Relaxed crystal structures

Hf (I-43d), relaxed in r2SCAN:
{"group": "I-43d", "cell": {"a": 7.105}, "sites": [["Hf", "16c", 0.0229, 0.0229, 0.0229]]}

Hf (I-43d), relaxed in PBEsol:
{"group": "I-43d", "cell": {"a": 7.01}, "sites": [["Hf", "16c", 0.0221, 0.0221, 0.0221]]}

Hf (P-62m), relaxed in r2SCAN:
{"group": "P-62m", "cell": {"a": 5.592, "c": 33.225}, "sites": [["Hf", "1a", 0, 0, 0], ["Hf", "6i", 0.4179, 0, 0.0493], ["Hf", "2e", 0, 0, 0.1133], ["Hf", "4h", "1/3", "2/3", 0.1262], ["Hf", "6i", 0.3215, 0, 0.1983], ["Hf", "2e", 0, 0, 0.2737], ["Hf", "4h", "1/3", "2/3", 0.2733], ["Hf", "6i", 0.3363, 0, 0.3489], ["Hf", "2e", 0, 0, 0.424], ["Hf", "4h", "1/3", "2/3", 0.4247], ["Hf", "3g", 0.331, 0, 0.5]]}

Hf (Amm2), relaxed in r2SCAN:
{"group": "Amm2", "cell": {"a": 13.992, "b": 3.172, "c": 16.591}, "sites": [["Hf", "2a", 0, 0, 0], ["Hf", "4c", 0.1265, 0, 0.1901], ["Hf", "4c", 0.1657, 0, 0.5273], ["Hf", "4c", 0.1261, 0, 0.8558], ["Hf", "4c", 0.3278, 0, -0.0334], ["Hf", "4c", 0.3076, 0, 0.3048], ["Hf", "4c", 0.3156, 0, 0.6424], ["Hf", "2b", 0.5, 0, 0.1941], ["Hf", "2b", 0.5, 0, 0.5284], ["Hf", "2b", 0.5, 0, 0.8558]]}

Hf (Amm2), relaxed in r2SCAN:
{"group": "Amm2", "cell": {"a": 29.143, "b": 3.186, "c": 16.595}, "sites": [["Hf", "2a", 0, 0, 0], ["Hf", "4c", 0.0603, 0, 0.1905], ["Hf", "4c", 0.0795, 0, 0.5274], ["Hf", "4c", 0.0599, 0, 0.8561], ["Hf", "4c", 0.1581, 0, 0.9686], ["Hf", "4c", 0.1466, 0, 0.3059], ["Hf", "4c", 0.151, 0, 0.6433], ["Hf", "4c", 0.2394, 0, 0.1939], ["Hf", "4c", 0.2419, 0, 0.5272], ["Hf", "4c", 0.2387, 0, 0.8579], ["Hf", "4c", 0.3274, 0, 0.9705], ["Hf", "4c", 0.3257, 0, 0.3042], ["Hf", "4c", 0.3264, 0, 0.6377], ["Hf", "4c", 0.4131, 0, 0.1935], ["Hf", "4c", 0.4136, 0, 0.5268], ["Hf", "4c", 0.4131, 0, 0.8599], ["Hf", "2b", 0.5, 0, 0.9707], ["Hf", "2b", 0.5, 0, 0.3042], ["Hf", "2b", 0.5, 0, 0.6377]]}

Hf (Imm2), relaxed in r2SCAN:
{"group": "Imm2", "cell": {"a": 3.189, "b": 29.901, "c": 16.524}, "sites": [["Hf", "2a", 0, 0, 0.3333], ["Hf", "2a", 0, 0, 0.6685], ["Hf", "2b", 0, 0.5, -0.0009], ["Hf", "2b", 0, 0.5, 0.3401], ["Hf", "4d", 0, 0.0801, 0.2174], ["Hf", "4d", 0, 0.0835, 0.5532], ["Hf", "4d", 0, 0.0843, 0.8827], ["Hf", "4d", 0, 0.1603, -0.0032], ["Hf", "4d", 0, 0.1653, 0.3269], ["Hf", "4d", 0, 0.1683, 0.662], ["Hf", "4d", 0, 0.2481, 0.216], ["Hf", "4d", 0, 0.2521, 0.5504], ["Hf", "4d", 0, 0.25, 0.8846], ["Hf", "4d", 0, 0.3324, -0.0047], ["Hf", "4d", 0, 0.3327, 0.3282], ["Hf", "4d", 0, 0.3406, 0.6601], ["Hf", "4d", 0, 0.4167, 0.2183], ["Hf", "4d", 0, 0.4241, 0.5472], ["Hf", "4d", 0, 0.4171, 0.8841]]}

Hf (Cm), relaxed in r2SCAN:
{"group": "Cm", "cell": {"a": 15.516, "b": 3.111, "c": 14.212, "beta": 82.25}, "sites": [["Hf", "2a", 0, 0, 0], ["Hf", "2a", 0.5044, 0, 0.1841], ["Hf", "2a", 0.8374, 0, 0.1366], ["Hf", "2a", 0.0031, 0, 0.3806], ["Hf", "2a", 0.3371, 0, 0.3284], ["Hf", "2a", 0.6718, 0, 0.2792], ["Hf", "2a", 0.1698, 0, 0.4769], ["Hf", "2a", 0.5007, 0, 0.5779], ["Hf", "2a", 0.8355, 0, 0.5269], ["Hf", "2a", -0.0032, 0, 0.7757], ["Hf", "2a", 0.3335, 0, 0.7219], ["Hf", "2a", 0.6677, 0, 0.6722], ["Hf", "2a", 0.1714, 0, 1.0778], ["Hf", "2a", 0.6692, 0.5, 0.8621], ["Hf", "2a", 0.823, 0, 0.9172]]}

Hf (Cm), relaxed in r2SCAN:
{"group": "Cm", "cell": {"a": 16.776, "b": 3.17, "c": 33.115, "beta": 96.78}, "sites": [["Hf", "2a", 0, 0, 0], ["Hf", "2a", 0.5747, 0, 0.0768], ["Hf", "2a", 0.8332, 0.5, 0], ["Hf", "2a", -0.092, 0, 0.0767], ["Hf", "2a", 0.2414, 0, 0.0768], ["Hf", "2a", 0.7021, 0, 0.1537], ["Hf", "2a", 0.2767, 0, 0.2304], ["Hf", "2a", 0.5354, 0.5, 0.1536], ["Hf", "2a", 0.8686, 0.5, 0.1534], ["Hf", "2a", -0.0565, 0, 0.2302], ["Hf", "2a", 0.4038, 0, 0.3067], ["Hf", "2a", 0.6103, 0, 0.2305], ["Hf", "2a", 0.238, 0.5, 0.3075], ["Hf", "2a", 0.5711, 0.5, 0.3068], ["Hf", "2a", 0.9793, 0, 0.3831], ["Hf", "2a", 0.1041, 0, 0.4582], ["Hf", "2a", 0.3121, 0, 0.3843], ["Hf", "2a", 0.6466, 0, 0.3849], ["Hf", "2a", 0.2042, 0, 0.5422], ["Hf", "2a", 0.4396, 0, 0.4588], ["Hf", "2a", 0.7704, 0, 0.4632], ["Hf", "2a", 0.0189, 0, 0.538], ["Hf", "2a", 0.3666, 0, 0.5359], ["Hf", "2a", 0.6318, 0.5, 0.6186], ["Hf", "2a", 0.262, 0, 0.6932], ["Hf", "2a", 0.4711, 0, 0.6172], ["Hf", "2a", 0.8012, 0, 0.6138], ["Hf", "2a", -0.0734, 0, 0.6921], ["Hf", "2a", 0.3366, 0.5, 0.7697], ["Hf", "2a", 0.5956, 0, 0.6931], ["Hf", "2a", 0.1709, 0, 0.7702], ["Hf", "2a", 0.5031, 0, 0.7698], ["Hf", "2a", 0.9644, 0, 0.8462], ["Hf", "2a", 0.0393, 0.5, 0.9233], ["Hf", "2a", 0.298, 0, 0.8466], ["Hf", "2a", 0.631, 0, 0.8463], ["Hf", "2a", 0.206, 0, 0.9234], ["Hf", "2a", 0.6666, 0, 1.0001], ["Hf", "2a", 0.8726, 0, 0.9233]]}

Hf (P4132), relaxed in r2SCAN:
{"group": "P4_132", "cell": {"a": 7.663}, "sites": [["Hf", "8c", 0.0781, 0.0781, 0.0781], ["Hf", "12d", 0.125, 0.2074, 0.4574]]}
